Relaxed point defects in W2TeS3 (P63/mmc)

Each is one defect in a periodic cell, named by the atoms that it adds and removes. Nearby atoms may have rearranged, and its site needn't be the most stable one. Unless it was free, the lattice is the bulk crystal's, which may come from another functional.

W in place of one S atom (S35Te12W25, charge -1, atomic moments summing to 0.8 μB), loosely relaxed in r2SCAN+rVV10:
72
Lattice="9.7453 5.6264 0 0 11.2529 0 0 0 13.2301" pbc="T T T"
W 3.875 4.21 1.041
Te 0.152 3.706 1.322
Te 3.307 9.346 1.349
Te 6.485 14.849 1.284
S 4.766 6.428 1.643
S 8.147 6.512 1.645
S 1.689 6.555 1.665
S 6.569 9.306 1.683
S 0.024 9.359 1.694
S 8.191 12.133 1.681
S 1.714 12.17 1.659
S 4.932 12.154 1.668
W 1.879 4.688 3.148
W 0.065 1.759 3.182
W 3.272 7.422 3.247
W 6.549 7.419 3.214
W 0.041 7.469 3.223
W 1.637 10.319 3.216
W 4.985 10.294 3.224
W 8.155 10.298 3.208
W 6.559 12.987 3.241
W 3.351 13.175 3.157
W 8.175 15.958 3.231
W 4.903 4.665 3.303
S 1.664 6.507 4.747
S 6.581 9.304 4.741
S 1.723 12.194 4.707
S 4.901 12.164 4.744
S 3.34 3.708 4.765
S 8.179 6.545 4.756
S 4.934 6.557 4.8
S 0.049 9.355 4.75
S 8.205 12.125 4.771
Te 0.12 3.711 5.043
Te 3.302 9.368 5.123
Te 6.603 14.916 5.177
Te 3.184 1.917 8.102
Te 6.407 7.537 8.106
Te 9.663 13.174 8.08
S 1.54 4.721 8.442
S 9.668 7.537 8.448
S 3.183 7.552 8.445
S 8.054 10.346 8.44
S 1.559 10.355 8.445
S 4.805 4.711 8.493
S 8.018 4.718 8.465
S 4.79 10.372 8.464
S 6.405 13.186 8.476
W 1.512 0.954 9.986
W 3.157 3.834 10.001
W 6.418 3.783 10.041
W 1.603 6.579 9.972
W 4.732 6.571 10.013
W 8.092 6.57 9.992
W 3.174 9.422 9.994
W 9.672 9.411 9.986
W 6.421 9.48 9.991
W 4.836 12.221 10.028
W 7.995 12.198 9.984
W 9.67 15.106 9.985
S 1.538 4.745 11.52
S 8.057 4.733 11.544
S 9.674 7.538 11.525
S 3.156 7.55 11.53
S 8.057 10.347 11.529
S 1.557 10.359 11.533
S 4.797 10.352 11.539
S 4.738 4.704 11.619
S 6.436 13.152 11.553
Te 6.422 7.543 11.881
Te 9.677 13.17 11.868
Te 3.192 1.964 11.989

W in place of one S atom (S35Te12W25, charge -3, atomic moments summing to 0.8 μB), relaxed in r2SCAN+rVV10:
72
Lattice="9.7453 5.6264 0 0 11.2529 0 0 0 13.2301" pbc="T T T"
Te 0 3.742 1.248
Te 3.277 9.359 1.432
Te 6.398 14.89 1.385
S 4.806 6.495 1.696
S 8.057 6.493 1.672
S 1.587 6.626 1.724
S 6.539 9.309 1.727
S 4.978 12.051 1.744
S 1.657 12.193 1.738
S 9.743 14.976 1.715
W 2.688 3.254 1.835
S 8.16 12.146 1.763
W 4.708 4.631 3.182
W 6.478 7.43 3.246
W 9.679 7.403 3.202
W 8.164 15.925 3.242
W 1.572 4.843 3.282
W 3.225 7.412 3.283
W 0.001 7.515 3.303
W 1.546 10.328 3.285
W 5.027 10.263 3.322
W 8.117 10.277 3.294
W 6.528 12.95 3.314
W 3.445 12.788 3.408
S 3.178 3.622 4.712
S 1.559 0.9 4.82
S 4.847 6.471 4.78
S 8.095 6.51 4.773
S 6.561 9.253 4.834
S 8.174 12.132 4.844
S 9.721 14.997 4.835
S 1.616 6.635 4.911
S 5.065 12.027 5.004
Te 6.432 3.723 5.109
Te 0.018 3.668 5.165
Te 3.256 9.345 5.166
Te 3.249 1.956 8.044
Te 0.017 7.577 8.068
Te 6.511 7.562 8.061
S 0.026 1.941 8.427
S 1.629 4.741 8.398
S 4.89 4.738 8.416
S 8.126 4.753 8.404
S 3.261 7.576 8.403
S 1.654 10.394 8.429
S 4.873 10.385 8.404
S 8.148 10.37 8.396
S 6.502 13.198 8.402
W 1.705 6.583 9.946
W 4.82 6.597 9.949
W 6.507 9.517 9.944
W 4.925 12.231 9.938
W 8.07 12.215 9.94
W 1.612 0.996 9.984
W 0.022 3.815 9.959
W 6.52 3.807 9.953
W 3.245 3.869 9.964
W 8.193 6.588 9.958
W 3.273 9.439 9.958
W 0.007 9.527 9.959
S 0.015 1.948 11.515
S 4.896 4.749 11.495
S 1.636 4.754 11.511
S 8.124 4.752 11.508
S 3.26 7.568 11.499
S 1.655 10.375 11.502
S 4.879 10.391 11.498
S 8.136 10.378 11.491
S 6.503 13.185 11.487
Te 0.011 7.56 11.825
Te 6.507 7.573 11.833
Te 3.256 1.998 11.948

W in place of one Te atom (S36Te11W25, charge -2), loosely relaxed in r2SCAN+rVV10:
72
Lattice="9.7453 5.6264 0 0 11.2529 0 0 0 13.2301" pbc="T T T"
W 8.959 9.822 1.199
Te 6.442 3.723 1.346
Te 3.235 9.422 1.348
S 1.507 1.053 1.621
S 3.082 3.778 1.621
S 1.529 6.555 1.648
S 4.807 6.578 1.636
S 8.073 6.635 1.648
S 6.65 9.303 1.644
S 8.253 12.08 1.644
S 4.859 12.186 1.62
S 9.69 15.038 1.637
W 3.181 1.902 3.138
W 1.47 4.728 3.165
W 4.707 4.741 3.169
W 8.132 4.747 3.189
W 3.195 7.444 3.19
W 6.429 7.466 3.216
W 9.625 7.602 3.164
W 1.485 10.418 3.17
W 4.96 10.374 3.203
W 6.482 13.003 3.201
W 9.733 13.188 3.217
W 7.991 10.379 3.41
S 1.551 1.024 4.676
S 3.129 3.754 4.675
S 1.575 6.572 4.723
S 8.08 6.588 4.722
S 4.805 12.22 4.711
S 4.786 6.551 4.755
S 6.391 9.308 4.831
S 8.119 12.3 4.832
S 9.702 15.069 4.755
Te 6.418 3.754 5.032
Te 3.193 9.424 5.03
Te 9.685 9.403 5.201
Te 0.039 7.462 8.11
Te 6.559 7.494 8.115
Te 3.326 13.09 8.112
S 3.303 7.483 8.446
S 8.169 15.91 8.444
S 0.052 1.857 8.462
S 1.671 4.662 8.459
S 4.946 4.651 8.45
S 1.697 10.278 8.452
S 4.939 10.265 8.459
S 8.199 10.274 8.525
S 6.577 13.103 8.46
W 0.091 3.705 10.028
W 3.301 3.793 9.989
W 1.734 6.503 10.002
W 4.883 6.508 9.988
W 8.235 6.503 10.004
W 3.315 9.344 10.001
W 0.055 9.403 9.989
W 6.549 9.409 10.041
W 1.62 12.133 9.99
W 5.017 12.109 10.003
W 8.127 12.136 10.04
W 6.564 14.973 10
S 4.934 4.656 11.527
S 3.31 7.472 11.54
S 1.687 10.284 11.526
S 8.181 15.908 11.543
S 0.064 1.842 11.565
S 1.691 4.659 11.564
S 4.92 10.28 11.567
S 6.555 13.111 11.564
S 8.253 10.242 11.675
Te 0.062 7.484 11.9
Te 6.55 7.462 11.899
Te 3.317 13.096 11.864

W in place of one Te atom (S36Te11W25, charge +1, atomic moments summing to 0.9 μB), loosely relaxed in r2SCAN+rVV10:
72
Lattice="9.7453 5.6264 0 0 11.2529 0 0 0 13.2301" pbc="T T T"
Te 6.474 3.765 1.34
Te 3.23 9.387 1.34
W 9.738 9.432 1.519
S 1.587 1.036 1.696
S 3.135 3.735 1.697
S 1.532 6.515 1.696
S 4.828 6.565 1.676
S 8.111 6.673 1.696
S 6.569 9.36 1.705
S 8.166 12.14 1.703
S 4.876 12.189 1.676
S 9.722 15.04 1.673
W 4.759 4.724 3.215
W 8.159 4.767 3.214
W 3.202 7.429 3.218
W 6.439 7.499 3.237
W 4.938 10.345 3.218
W 1.541 10.392 3.213
W 3.253 13.119 3.231
W 6.502 13.061 3.221
W 9.715 13.176 3.234
W 1.58 4.693 3.307
W 9.718 7.567 3.28
W 8.132 10.305 3.309
S 1.642 0.963 4.773
S 3.238 3.713 4.788
S 1.566 6.613 4.79
S 4.814 6.553 4.771
S 8.065 6.591 4.779
S 6.461 9.348 4.792
S 4.885 12.185 4.763
S 8.129 12.24 4.786
S 9.726 15.059 4.762
Te 6.473 3.772 5.093
Te 3.224 9.39 5.094
Te 9.721 9.385 5.307
Te 0.01 7.489 8.071
Te 6.505 7.488 8.07
Te 3.26 13.114 8.068
S 0.009 1.863 8.416
S 1.633 4.675 8.417
S 4.888 4.667 8.416
S 3.252 7.496 8.414
S 1.644 10.3 8.416
S 4.879 10.295 8.413
S 8.134 10.3 8.421
S 6.511 13.121 8.413
S 8.122 15.929 8.413
W 0.015 3.734 9.949
W 3.254 3.797 9.961
W 1.687 6.517 9.963
W 4.826 6.521 9.955
W 8.186 6.521 9.961
W 0.007 9.429 9.955
W 3.263 9.362 9.959
W 6.507 9.424 9.962
W 4.941 12.143 9.952
W 8.08 12.146 9.963
W 1.581 12.151 9.961
W 6.512 14.988 9.958
S 0.009 1.884 11.509
S 1.614 4.664 11.511
S 4.887 4.672 11.496
S 3.257 7.492 11.5
S 1.639 10.299 11.497
S 4.879 10.301 11.5
S 8.156 10.287 11.512
S 6.505 13.119 11.499
S 8.127 15.928 11.5
Te 0.009 7.496 11.837
Te 6.502 7.486 11.836
Te 3.266 13.11 11.836

W in place of one Te atom (S36Te11W25, charge -1, atomic moments summing to 0.8 μB), loosely relaxed in r2SCAN+rVV10:
72
Lattice="9.7453 5.6264 0 0 11.2529 0 0 0 13.2301" pbc="T T T"
W 9.016 9.789 1.204
Te 6.448 3.73 1.351
Te 3.234 9.416 1.352
S 1.508 1.058 1.631
S 3.079 3.778 1.632
S 4.857 12.19 1.623
S 1.529 6.552 1.656
S 4.812 6.574 1.651
S 8.077 6.64 1.656
S 6.653 9.314 1.668
S 8.248 12.074 1.667
S 9.698 15.039 1.653
W 3.189 1.9 3.148
W 1.464 4.725 3.176
W 4.711 4.734 3.176
W 8.137 4.753 3.197
W 3.194 7.44 3.198
W 6.437 7.468 3.224
W 9.627 7.61 3.176
W 1.496 10.42 3.177
W 4.942 10.386 3.21
W 6.463 13.017 3.208
W 9.736 13.183 3.225
W 8.027 10.361 3.405
S 1.556 1.025 4.686
S 3.132 3.753 4.684
S 1.571 6.571 4.735
S 8.081 6.594 4.735
S 4.807 12.22 4.726
S 4.788 6.548 4.754
S 6.392 9.321 4.822
S 8.109 12.295 4.822
S 9.708 15.071 4.753
Te 6.42 3.763 5.04
Te 3.191 9.422 5.039
Te 9.695 9.399 5.224
Te 0.045 7.461 8.111
Te 6.559 7.489 8.114
Te 3.312 13.096 8.089
S 4.942 4.651 8.442
S 3.299 7.482 8.445
S 1.693 10.278 8.443
S 8.167 15.913 8.445
S 0.053 1.855 8.454
S 1.67 4.658 8.453
S 4.941 10.272 8.461
S 8.195 10.275 8.506
S 6.57 13.095 8.461
W 0.08 3.708 10.013
W 3.303 3.781 9.981
W 1.73 6.501 9.998
W 4.877 6.505 9.983
W 8.232 6.507 9.999
W 3.311 9.347 9.992
W 0.055 9.408 9.983
W 6.563 9.406 10.034
W 1.629 12.133 9.982
W 4.987 12.127 9.991
W 8.134 12.123 10.033
W 6.557 14.971 9.992
S 4.93 4.656 11.521
S 3.306 7.476 11.531
S 1.684 10.286 11.521
S 4.92 10.29 11.545
S 6.544 13.104 11.543
S 8.176 15.908 11.532
S 0.065 1.844 11.553
S 1.687 4.653 11.553
S 8.25 10.243 11.649
Te 0.065 7.485 11.891
Te 6.546 7.458 11.891
Te 3.302 13.1 11.869

One S vacancy (S83Te28W56, charge -2), relaxed in r2SCAN+rVV10:
167
Lattice="6.4968 0 -13.2301 3.2484 16.8793 0 16.2421 5.6264 0" pbc="T T T"
Te 9.743 9.387 -11.814
Te 16.244 9.371 -11.835
Te 12.994 15.007 -11.804
Te 19.489 15.002 -11.827
Te 22.735 20.633 -11.825
Te 6.68 3.746 -11.748
Te 12.81 3.748 -11.749
S 16.204 3.731 -11.503
S 8.189 6.564 -11.474
S 11.299 6.564 -11.476
S 14.584 6.555 -11.494
S 17.867 6.56 -11.494
S 21.134 6.572 -11.479
S 12.978 9.368 -11.483
S 19.525 9.356 -11.506
S 8.122 12.199 -11.479
S 11.363 12.198 -11.474
S 14.624 12.19 -11.484
S 17.874 12.186 -11.494
S 21.149 12.181 -11.49
S 9.751 15.01 -11.473
S 16.235 15.004 -11.476
S 22.752 14.994 -11.48
S 17.841 17.823 -11.477
S 21.1 17.816 -11.485
S 8.189 0.968 -11.418
S 14.547 17.847 -11.418
W 14.652 4.716 -9.952
W 17.789 4.706 -9.957
W 16.228 7.435 -9.959
W 19.499 7.494 -9.953
W 17.94 10.328 -9.961
W 21.078 10.338 -9.951
W 19.507 13.059 -9.952
W 6.522 1.766 -9.907
W 8.368 4.774 -9.886
W 11.123 4.772 -9.887
W 6.518 7.496 -9.937
W 9.744 7.489 -9.898
W 12.974 7.496 -9.94
W 14.565 10.337 -9.949
W 8.071 10.356 -9.932
W 11.416 10.352 -9.932
W 9.739 13.133 -9.935
W 12.998 13.061 -9.934
W 16.252 13.118 -9.947
W 8.168 15.978 -9.937
W 11.324 15.959 -9.907
W 14.664 15.956 -9.909
W 17.816 15.972 -9.938
W 21.169 15.967 -9.945
W 16.212 18.647 -9.908
W 19.472 18.749 -9.947
W 22.728 18.695 -9.944
W 9.744 1.838 -9.776
S 4.858 0.94 -8.385
S 8.114 6.574 -8.362
S 11.376 6.576 -8.364
S 14.601 6.558 -8.417
S 17.861 6.561 -8.42
S 6.497 9.37 -8.399
S 12.996 9.368 -8.401
S 19.509 9.361 -8.411
S 8.114 12.206 -8.396
S 11.364 12.2 -8.394
S 14.635 12.18 -8.404
S 17.877 12.176 -8.415
S 21.132 12.178 -8.414
S 9.732 14.992 -8.385
S 16.254 14.976 -8.393
S 17.871 17.815 -8.385
S 21.098 17.818 -8.407
S 19.463 20.622 -8.407
S 9.746 3.69 -8.274
S 11.353 17.77 -8.324
S 14.631 17.767 -8.325
Te 6.552 3.77 -8.087
Te 12.939 3.772 -8.089
Te 16.254 9.367 -8.076
Te 19.495 14.99 -8.063
Te 22.718 20.635 -8.067
Te 9.744 9.418 -8.022
Te 12.997 14.976 -8.029
Te 3.25 1.877 -5.203
Te 6.501 7.505 -5.206
Te 12.997 7.504 -5.198
Te 9.747 13.133 -5.197
Te 16.241 13.13 -5.202
Te 12.994 18.756 -5.195
Te 19.491 18.761 -5.204
S 6.498 1.883 -4.851
S 4.883 4.689 -4.861
S 8.119 4.687 -4.854
S 11.375 4.687 -4.852
S 14.614 4.688 -4.853
S 9.748 7.51 -4.854
S 16.246 7.509 -4.852
S 4.871 10.316 -4.856
S 8.128 10.316 -4.851
S 14.624 10.314 -4.853
S 17.862 10.315 -4.86
S 6.499 13.14 -4.853
S 19.493 13.138 -4.861
S 14.612 15.941 -4.852
S 17.871 15.943 -4.856
S 16.241 18.765 -4.853
S 11.368 10.314 -4.849
S 12.995 13.134 -4.849
S 8.117 15.945 -4.85
S 11.376 15.942 -4.85
S 21.122 21.573 -4.85
W 3.251 3.815 -3.321
W 6.498 3.756 -3.313
W 9.745 3.814 -3.309
W 4.823 6.54 -3.319
W 8.174 6.537 -3.313
W 11.319 6.537 -3.312
W 14.673 6.537 -3.309
W 17.82 6.543 -3.306
W 6.498 9.438 -3.313
W 9.747 9.38 -3.31
W 12.998 9.439 -3.308
W 16.245 9.381 -3.313
W 4.925 12.165 -3.314
W 8.071 12.164 -3.31
W 11.422 12.163 -3.308
W 14.57 12.161 -3.31
W 17.92 12.165 -3.319
W 6.498 15.01 -3.309
W 12.995 15.006 -3.308
W 19.492 15.008 -3.317
W 9.746 15.067 -3.309
W 16.244 15.064 -3.313
W 8.172 17.796 -3.307
W 11.318 17.79 -3.307
W 14.671 17.789 -3.308
W 17.817 17.792 -3.315
W 16.244 20.635 -3.31
W 19.493 20.694 -3.312
S 4.877 4.693 -1.779
S 8.114 4.688 -1.768
S 11.374 4.689 -1.768
S 3.251 7.51 -1.776
S 9.746 7.508 -1.769
S 16.245 7.514 -1.767
S 4.869 10.315 -1.774
S 8.125 10.314 -1.77
S 11.368 10.313 -1.768
S 14.629 10.312 -1.766
S 17.867 10.318 -1.779
S 6.497 13.136 -1.77
S 12.997 13.134 -1.767
S 4.879 15.944 -1.768
S 8.117 15.944 -1.768
S 11.375 15.941 -1.767
S 14.617 15.939 -1.769
S 17.873 15.941 -1.774
S 9.746 18.767 -1.766
S 16.245 18.762 -1.769
S 17.865 21.568 -1.769
Te 3.251 1.894 -1.413
Te 6.495 7.502 -1.425
Te 12.995 7.503 -1.422
Te 3.25 13.131 -1.426
Te 9.745 13.132 -1.421
Te 16.249 13.127 -1.424
Te 12.995 18.758 -1.421
